Relaxed point defects in SrPdS2 (I41/amd)

Each is one defect in a periodic cell, named by the atoms that it adds and removes. Nearby atoms may have rearranged, and its site needn't be the most stable one. Unless it was free, the lattice is the bulk crystal's, which may come from another functional.

One S vacancy (Pd16S31Sr16), relaxed in r2SCAN+rVV10:
63
Lattice="-7.1525 -7.1525 0 7.1525 -7.1525 0 0 -14.3051 13.1126" pbc="T T T"
Pd 0.002 -14.294 0.032
Pd -0.054 -3.573 0.009
Sr -3.611 -8.928 0.169
Sr 3.714 -8.869 0.222
S 1.798 -10.675 1.481
S -1.765 -10.64 1.628
S -1.738 -7.198 1.617
S 1.737 -7.221 1.619
S 1.696 -3.518 1.625
S 1.728 -14.356 1.673
S -1.704 -14.315 1.702
S 5.424 -10.673 1.688
Sr 0.032 -12.408 3.08
Sr 0.011 -5.395 3.109
Pd 1.825 -8.963 3.222
Pd -1.79 -16.073 3.312
Pd 1.778 -16.103 3.284
Pd -1.808 -8.926 3.272
Sr -3.559 -12.504 3.441
Sr 3.585 -12.509 3.459
S 1.866 -14.368 4.921
S -1.817 -14.334 4.917
S -5.325 -10.689 4.917
S -1.851 -10.651 4.914
S 1.853 -10.664 4.917
S -1.831 -7.196 4.917
S 1.868 -7.241 4.873
S -1.877 -17.802 4.961
Sr 0.013 -16.075 6.394
Sr 0.008 -8.932 6.375
Pd -3.557 -14.307 6.523
Pd -3.598 -17.844 6.612
Pd 3.591 -14.325 6.563
Pd -3.587 -10.739 6.551
Sr -0.031 -19.659 6.726
Sr 0.109 -12.485 6.755
S -5.309 -14.246 8.146
S -1.798 -14.221 8.133
S -1.834 -21.407 8.217
S 1.846 -17.973 8.21
S -1.857 -17.932 8.216
S 1.877 -14.282 8.207
S -1.839 -10.789 8.162
S -5.31 -17.872 8.353
Sr -3.505 -15.956 9.612
Sr 3.588 -16.128 9.665
Pd -1.836 -19.667 9.845
Pd 1.792 -19.723 9.826
Pd -1.777 -12.515 9.803
Pd 1.69 -12.524 9.881
Sr -0.003 -23.269 9.997
Sr 0.015 -16.086 10.029
S 5.461 -17.961 11.43
S 1.758 -21.502 11.475
S -5.444 -21.361 11.517
S -1.744 -21.414 11.473
S 1.69 -17.98 11.473
S -1.832 -17.912 11.472
S -1.719 -14.236 11.473
Sr -3.6 -19.672 12.95
Sr 3.583 -19.654 12.918
Pd -0.007 -25.132 13.066
Pd 0.003 -21.505 13.102
